Relaxed structures: F-43m YNiBi(100) on C2/c Y2SiO5(10-1)

4 cells of YNiBi(100) on 1 of Y2SiO5(10-1), with [010] along [010]; the film is strained by +4.3% and −2.9% in the plane and −0.1% along its normal. The learned potential PET-MAD placed the film on the substrate, for up to three pairs of terminations. DFT then relaxed up to 6 Å on each side of the interface, with the rest of the substrate held and the rest of the film rigid, and the same atoms of each slab alone.

The interface (28 Bi, 28 Ni, 80 O, 16 Si and 60 Y atoms), relaxed in r2SCAN+rVV10:
212
Lattice="6.704 0 0 0 12.4875 0 0 0 56" pbc="T T F"
O 2.984 3.178 6.944
O 0.395 9.418 6.919
O 1.784 0.654 7.081
O 1.585 6.897 7.084
Y 1.71 4.808 7.644
Y 1.655 11.051 7.638
Si 2.59 1.858 7.794
Si 0.768 8.102 7.783
O 6.327 4.35 7.874
O 3.739 10.589 7.875
O 3.911 1.316 8.632
Y 5.967 2.315 8.588
O 6.143 7.563 8.61
Y 4.083 8.552 8.59
O 1.522 2.506 8.909
O 1.824 8.751 8.909
O 6.327 0.091 9.276
O 3.731 6.327 9.276
Y 5.83 5.545 9.68
Y 4.233 11.784 9.684
O 1.383 5.298 9.857
O 1.971 11.54 9.853
O 5.968 3.351 10.47
Si 2.751 5.924 10.517
O 4.085 9.591 10.472
Si 0.605 12.168 10.513
Y 1.646 3.095 11.047
Y 1.706 9.342 11.046
O 6.68 10.858 11.243
O 3.372 4.613 11.251
O 0.918 0.916 11.483
O 2.44 7.162 11.483
O 5.743 5.852 12.001
O 4.314 12.095 12.003
O 3.344 2.121 12.288
O 0.009 8.365 12.288
Y 5.062 3.652 12.479
Y 4.994 9.896 12.479
Si 3.963 0.807 13.03
O 0.649 3.321 12.959
Si 6.093 7.051 13.03
O 2.703 9.565 12.959
Y 0.849 1.166 13.702
Y 2.503 7.409 13.702
O 5.29 1.431 13.774
O 4.766 7.675 13.774
O 2.914 0.32 14.177
O 0.438 6.564 14.177
O 2.914 5.276 14.377
O 0.438 11.52 14.377
O 5.29 4.165 14.779
O 4.766 10.408 14.779
Y 0.849 4.43 14.851
Y 2.503 10.674 14.851
Si 3.963 4.789 15.523
Si 6.093 11.032 15.523
O 0.649 2.274 15.594
O 2.703 8.518 15.594
Y 5.062 1.943 16.074
Y 4.994 8.187 16.074
O 3.344 3.474 16.265
O 0.009 9.718 16.265
O 4.334 6.005 16.516
O 5.722 12.249 16.516
O 0.982 4.715 17.103
O 2.37 10.959 17.103
O 3.361 1.002 17.354
O 6.695 7.246 17.354
Y 1.642 2.533 17.545
Y 1.71 8.777 17.545
O 6.055 2.202 18.025
O 4.001 8.446 18.025
Si 0.611 5.932 18.096
Si 2.741 12.175 18.096
Y 5.855 0.046 18.768
O 1.414 0.312 18.84
Y 4.201 6.29 18.768
O 1.938 6.556 18.84
O 6.266 5.444 19.243
O 3.79 11.688 19.243
O 3.79 4.157 19.443
O 6.266 10.4 19.443
O 1.414 3.046 19.845
O 1.938 9.289 19.845
Y 5.855 3.311 19.918
Y 4.201 9.555 19.918
Si 2.741 3.669 20.589
Si 0.611 9.913 20.589
O 6.055 1.155 20.66
O 4.001 7.399 20.66
Y 1.642 0.824 21.141
Y 1.71 7.068 21.141
O 3.378 2.336 21.303
O 6.68 8.591 21.308
O 2.386 4.857 21.636
O 0.99 11.133 21.582
O 5.802 3.535 22.163
O 4.246 9.8 22.158
O 0.008 6.096 22.356
O 3.266 12.324 22.541
Y 5.07 1.353 22.557
Y 4.969 7.617 22.563
O 0.724 1.178 23.108
Si 6.065 4.806 23.095
O 2.63 7.34 23.184
Si 4.04 11.019 23.177
O 4.678 5.426 23.718
O 5.454 11.672 23.688
Y 1.099 11.568 23.862
Y 2.43 5.26 23.965
O 0.289 4.452 24.408
O 0.572 9.504 24.411
O 3.157 10.624 24.501
O 5.191 1.821 24.725
O 4.813 8.183 24.738
O 2.834 3.143 24.751
Y 0.763 2.263 25.029
Y 2.518 8.405 25.14
Si 6.182 8.804 25.377
O 0.302 7.342 25.601
Si 4.011 2.476 25.662
O 0.567 0.164 25.789
Y 5.231 5.84 25.928
Y 5.127 12.088 25.941
O 3.05 6.292 25.956
O 3.442 1.122 26.403
O 4.8 3.635 26.502
O 5.652 9.912 26.457
Ni 0.262 1.357 27.476
Ni 0.499 7.747 27.474
Y 2.301 0.165 28.306
Y 2.356 6.272 28.302
Bi 1.822 3.235 28.643
Bi 2.097 9.486 28.612
Y 5.252 3.253 28.703
Y 5.422 9.514 28.69
Bi 5.501 6.381 28.93
Bi 5.378 0.093 28.989
Ni 3.639 1.675 30.297
Ni 0.356 4.74 30.343
Ni 3.712 7.933 30.276
Ni 0.403 11.012 30.307
Bi 2.019 0.093 31.833
Bi 2.03 6.338 31.814
Y 1.992 3.218 31.91
Bi 5.341 3.238 31.917
Y 2.04 9.455 31.895
Bi 5.392 9.477 31.908
Y 5.375 0.113 32.007
Y 5.372 6.356 31.99
Ni 0.342 1.668 33.513
Ni 3.693 4.79 33.513
Ni 0.342 7.911 33.513
Ni 3.693 11.033 33.513
Y 2.018 0.107 35.118
Bi 5.37 0.107 35.118
Bi 2.018 3.229 35.118
Y 5.37 3.229 35.118
Y 2.018 6.35 35.118
Bi 5.37 6.35 35.118
Bi 2.018 9.472 35.118
Y 5.37 9.472 35.118
Ni 3.693 1.668 36.723
Ni 0.342 4.79 36.723
Ni 3.693 7.911 36.723
Ni 0.342 11.033 36.723
Bi 2.018 0.107 38.329
Y 5.37 0.107 38.329
Y 2.018 3.229 38.329
Bi 5.37 3.229 38.329
Bi 2.018 6.35 38.329
Y 5.37 6.35 38.329
Y 2.018 9.472 38.329
Bi 5.37 9.472 38.329
Ni 0.342 1.668 39.934
Ni 3.693 4.79 39.934
Ni 0.342 7.911 39.934
Ni 3.693 11.033 39.934
Y 2.018 0.107 41.539
Bi 5.37 0.107 41.539
Bi 2.018 3.229 41.539
Y 5.37 3.229 41.539
Y 2.018 6.35 41.539
Bi 5.37 6.35 41.539
Bi 2.018 9.472 41.539
Y 5.37 9.472 41.539
Ni 3.693 1.668 43.144
Ni 0.342 4.79 43.144
Ni 3.693 7.911 43.144
Ni 0.342 11.033 43.144
Bi 2.018 0.111 44.723
Bi 5.375 3.23 44.723
Bi 2.018 6.355 44.723
Bi 5.375 9.474 44.723
Y 5.369 0.107 44.764
Y 2.02 3.232 44.762
Y 5.369 6.351 44.764
Y 2.02 9.476 44.762
Ni 0.345 1.674 46.342
Ni 3.694 4.793 46.344
Ni 0.345 7.918 46.342
Ni 3.694 11.037 46.344
Y 2.042 0.121 47.875
Y 5.352 3.224 47.876
Y 2.042 6.365 47.875
Y 5.352 9.468 47.876
Bi 5.339 0.146 48.036
Bi 2.053 3.203 48.035
Bi 5.339 6.39 48.036
Bi 2.053 9.447 48.035
Ni 0.34 4.797 49.078
Ni 0.34 11.04 49.078

The strained slab of F-43m YNiBi(100) alone (28 Bi, 28 Ni and 28 Y atoms), relaxed in r2SCAN+rVV10:
84
Lattice="6.704 0 0 0 12.4875 0 0 0 34.56" pbc="T T F"
Ni 0.313 1.645 6.572
Ni 0.313 7.889 6.572
Bi 5.292 0.043 7.565
Bi 2.036 3.251 7.564
Bi 5.292 6.286 7.565
Bi 2.036 9.495 7.564
Y 2.011 0.079 7.736
Y 5.316 3.215 7.736
Y 2.011 6.323 7.736
Y 5.316 9.458 7.736
Ni 3.665 1.646 9.288
Ni 0.313 4.767 9.297
Ni 3.665 7.89 9.288
Ni 0.312 11.011 9.297
Y 5.349 0.093 10.841
Y 1.981 3.199 10.841
Y 5.35 6.337 10.841
Y 1.98 9.442 10.841
Bi 1.993 0.078 10.884
Bi 5.338 3.213 10.884
Bi 1.993 6.322 10.884
Bi 5.338 9.457 10.884
Ni 0.315 1.645 12.463
Ni 3.667 4.766 12.463
Ni 0.315 7.888 12.463
Ni 3.667 11.01 12.463
Y 1.991 0.084 14.068
Bi 5.343 0.084 14.068
Bi 1.991 3.205 14.068
Y 5.343 3.205 14.068
Y 1.991 6.327 14.068
Bi 5.343 6.327 14.068
Bi 1.991 9.449 14.068
Y 5.343 9.449 14.068
Ni 3.667 1.645 15.673
Ni 0.315 4.766 15.673
Ni 3.667 7.888 15.673
Ni 0.315 11.01 15.673
Bi 1.991 0.084 17.278
Y 5.343 0.084 17.278
Y 1.991 3.205 17.278
Bi 5.343 3.205 17.278
Bi 1.991 6.327 17.278
Y 5.343 6.327 17.278
Y 1.991 9.449 17.278
Bi 5.343 9.449 17.278
Ni 0.315 1.645 18.883
Ni 3.667 4.766 18.883
Ni 0.315 7.888 18.883
Ni 3.667 11.01 18.883
Y 1.991 0.084 20.488
Bi 5.343 0.084 20.488
Bi 1.991 3.205 20.488
Y 5.343 3.205 20.488
Y 1.991 6.327 20.488
Bi 5.343 6.327 20.488
Bi 1.991 9.449 20.488
Y 5.343 9.449 20.488
Ni 3.667 1.645 22.094
Ni 0.315 4.766 22.094
Ni 3.667 7.888 22.094
Ni 0.315 11.01 22.094
Bi 1.991 0.088 23.672
Y 5.342 0.084 23.713
Y 1.993 3.209 23.712
Bi 5.348 3.207 23.672
Bi 1.991 6.332 23.672
Y 5.342 6.327 23.713
Y 1.993 9.452 23.712
Bi 5.348 9.451 23.672
Ni 0.318 1.651 25.292
Ni 3.667 4.77 25.293
Ni 0.318 7.895 25.292
Ni 3.667 11.013 25.293
Y 2.015 0.098 26.824
Y 5.325 3.201 26.826
Y 2.015 6.342 26.824
Y 5.325 9.445 26.826
Bi 5.312 0.123 26.985
Bi 2.026 3.18 26.984
Bi 5.312 6.366 26.985
Bi 2.026 9.423 26.984
Ni 0.313 4.774 28.028
Ni 0.313 11.017 28.028

The interface (28 Bi, 28 Ni, 80 O, 16 Si and 60 Y atoms), relaxed in r2SCAN+rVV10:
212
Lattice="6.704 0 0 0 12.4875 0 0 0 56" pbc="T T F"
O 3.948 6.205 6.842
O 6.107 12.444 6.844
O 1.373 5.324 7.281
O 1.976 11.562 7.278
Y 5.903 5.537 7.429
Y 4.15 11.778 7.425
Si 2.784 5.902 7.91
Si 0.568 12.144 7.911
O 6 3.556 8.035
O 4.055 9.799 8.036
Y 1.461 3.179 8.542
Y 1.892 9.421 8.542
O 0.897 0.965 8.85
O 3.217 4.616 8.85
O 2.464 7.208 8.852
O 0.14 10.86 8.857
O 5.678 5.846 9.568
O 4.377 12.091 9.564
O 3.307 2.072 9.683
O 0.044 8.314 9.684
Y 4.96 3.655 9.962
Y 5.098 9.901 9.962
Si 3.933 0.823 10.515
O 0.611 3.321 10.473
Si 6.122 7.066 10.518
O 2.741 9.565 10.473
Y 0.798 1.146 11.14
Y 2.554 7.391 11.141
O 5.234 1.468 11.274
O 4.821 7.712 11.276
O 2.868 0.327 11.634
O 0.482 6.572 11.64
O 2.921 5.271 11.876
O 0.429 11.515 11.875
O 5.29 4.165 12.278
O 4.766 10.408 12.278
Y 0.849 4.43 12.351
Y 2.503 10.674 12.351
Si 3.963 4.789 13.022
Si 6.093 11.032 13.022
O 0.649 2.274 13.094
O 2.703 8.518 13.094
Y 5.062 1.943 13.574
Y 4.994 8.187 13.574
O 3.344 3.474 13.765
O 0.009 9.718 13.765
O 4.334 6.005 14.016
O 5.722 12.249 14.016
O 0.982 4.715 14.603
O 2.37 10.959 14.603
O 3.361 1.002 14.853
O 6.695 7.246 14.853
Y 1.642 2.533 15.044
Y 1.71 8.777 15.044
O 6.055 2.202 15.525
O 4.001 8.446 15.525
Si 0.611 5.932 15.596
Si 2.741 12.175 15.596
Y 5.855 0.046 16.267
O 1.414 0.312 16.34
Y 4.201 6.29 16.267
O 1.938 6.556 16.34
O 6.266 5.444 16.742
O 3.79 11.688 16.742
O 3.79 4.157 16.942
O 6.266 10.4 16.942
O 1.414 3.046 17.345
O 1.938 9.289 17.345
Y 5.855 3.311 17.417
Y 4.201 9.555 17.417
Si 2.741 3.669 18.089
Si 0.611 9.913 18.089
O 6.055 1.155 18.16
O 4.001 7.399 18.16
Y 1.642 0.824 18.64
Y 1.71 7.068 18.64
O 3.361 2.355 18.831
O 6.695 8.599 18.831
O 2.37 4.886 19.082
O 0.982 11.13 19.082
O 5.722 3.596 19.669
O 4.334 9.84 19.669
O 0.009 6.127 19.92
O 3.344 12.37 19.92
Y 5.062 1.414 20.111
Y 4.994 7.658 20.111
O 0.649 1.083 20.591
O 2.703 7.327 20.591
Si 6.093 4.812 20.662
Si 3.963 11.056 20.662
Y 2.539 5.157 21.328
Y 0.823 11.405 21.317
O 4.789 5.441 21.444
O 5.267 11.679 21.454
O 0.493 4.295 21.742
O 2.855 10.534 21.738
O 0.379 9.12 21.824
O 2.96 2.868 21.927
O 5.347 1.886 22.431
O 4.694 8.167 22.429
Y 0.879 2.212 22.468
Y 2.446 8.44 22.458
Si 6.063 8.792 23.039
Si 4.022 2.544 23.11
O 0.807 0.092 23.211
O 2.571 6.334 23.197
Y 4.857 6.041 23.814
Y 5.249 12.261 23.818
O 4.262 3.89 23.938
O 5.904 10.124 23.918
O 6.59 7.626 24.048
O 3.569 1.399 24.185
O 3.493 11.202 24.739
O 1.085 2.538 24.788
O 6.617 4.979 24.779
O 2.24 8.797 24.804
Y 1.816 0.26 25.167
Y 1.608 6.516 25.197
O 3.674 5.889 25.645
Si 0.304 3.672 25.678
Si 3.104 9.907 25.655
O 6.443 12.045 25.679
Y 6.532 9.86 26.004
Y 3.654 3.81 26.059
O 4.387 9.217 26.394
O 5.74 3.024 26.489
O 1.488 4.415 26.605
O 1.949 10.641 26.6
Ni 0.117 0.267 27.425
Ni 6.501 6.755 27.588
Bi 1.923 1.827 28.645
Y 4.67 8.326 28.604
Y 5.3 2.018 28.66
Y 1.539 4.987 28.809
Bi 1.527 8.145 28.813
Y 1.778 11.221 28.815
Bi 4.89 5.137 28.868
Bi 5.08 11.373 28.91
Ni 3.373 0.418 30.423
Ni 6.666 3.524 30.44
Ni 3.249 6.607 30.423
Ni 6.659 9.707 30.405
Bi 4.954 8.182 31.947
Y 1.654 1.92 31.965
Bi 5.006 1.932 31.976
Bi 1.647 5.045 32.02
Y 4.988 5.061 32.025
Y 1.6 8.166 32.023
Bi 1.673 11.289 32.005
Y 5.026 11.296 32.036
Ni 6.672 0.365 33.601
Ni 3.32 3.487 33.601
Ni 6.672 6.609 33.601
Ni 3.32 9.731 33.601
Bi 1.644 1.926 35.206
Y 4.996 1.926 35.206
Y 1.644 5.048 35.206
Bi 4.996 5.048 35.206
Bi 1.644 8.17 35.206
Y 4.996 8.17 35.206
Y 1.644 11.291 35.206
Bi 4.996 11.291 35.206
Ni 3.32 0.365 36.812
Ni 6.672 3.487 36.812
Ni 3.32 6.609 36.812
Ni 6.672 9.731 36.812
Y 1.644 1.926 38.417
Bi 4.996 1.926 38.417
Bi 1.644 5.048 38.417
Y 4.996 5.048 38.417
Y 1.644 8.17 38.417
Bi 4.996 8.17 38.417
Bi 1.644 11.291 38.417
Y 4.996 11.291 38.417
Ni 6.672 0.365 40.022
Ni 3.32 3.487 40.022
Ni 6.672 6.609 40.022
Ni 3.32 9.731 40.022
Bi 1.644 1.926 41.627
Y 4.996 1.926 41.627
Y 1.644 5.048 41.627
Bi 4.996 5.048 41.627
Bi 1.644 8.17 41.627
Y 4.996 8.17 41.627
Y 1.644 11.291 41.627
Bi 4.996 11.291 41.627
Ni 3.32 0.365 43.232
Ni 6.672 3.487 43.232
Ni 3.32 6.609 43.232
Ni 6.672 9.731 43.232
Bi 5.002 1.927 44.811
Bi 1.645 5.052 44.811
Bi 5.002 8.171 44.811
Bi 1.645 11.296 44.811
Y 1.647 1.929 44.85
Y 4.996 5.048 44.852
Y 1.647 8.173 44.85
Y 4.996 11.292 44.852
Ni 6.676 0.372 46.431
Ni 3.321 3.49 46.432
Ni 6.676 6.615 46.431
Ni 3.321 9.734 46.432
Y 4.979 1.921 47.965
Y 1.669 5.062 47.963
Y 4.979 8.165 47.965
Y 1.669 11.306 47.963
Bi 1.68 1.9 48.123
Bi 4.966 5.087 48.124
Bi 1.68 8.144 48.123
Bi 4.966 11.331 48.124
Ni 6.671 3.494 49.166
Ni 6.671 9.738 49.166
